Relaxed point defects in Ni2ZnSi (Fm-3m)

Each is one defect in a periodic cell, named by the atoms that it adds and removes. Nearby atoms may have rearranged, and its site needn't be the most stable one. Unless it was free, the lattice is the bulk crystal's, which may come from another functional.

One interstitial H atom (HNi8Si4Zn4), relaxed in r2SCAN with the lattice free:
17
Lattice="0.0899 0 -6.0956 5.5122 0 -0.0961 0 -5.4542 0" pbc="T T T"
Zn 2.725 -2.73 -6.074
Zn 0.294 -0.003 -6.06
Si 2.821 -0.003 -6.069
Si 0.193 -2.73 -6.026
Ni 4.279 -4.113 -4.748
Ni 4.279 -1.348 -4.748
Ni 1.513 -4.044 -4.431
Ni 1.513 -1.417 -4.431
Si 0.186 -0.003 -3.19
Zn 5.464 -2.73 -3.075
Zn 2.993 -0.003 -3.101
Si 2.907 -2.73 -3.038
H 4.473 -0.003 -1.864
Ni 1.469 -4.122 -1.672
Ni 1.469 -1.338 -1.672
Ni 4.148 -4.01 -1.334
Ni 4.148 -1.451 -1.334
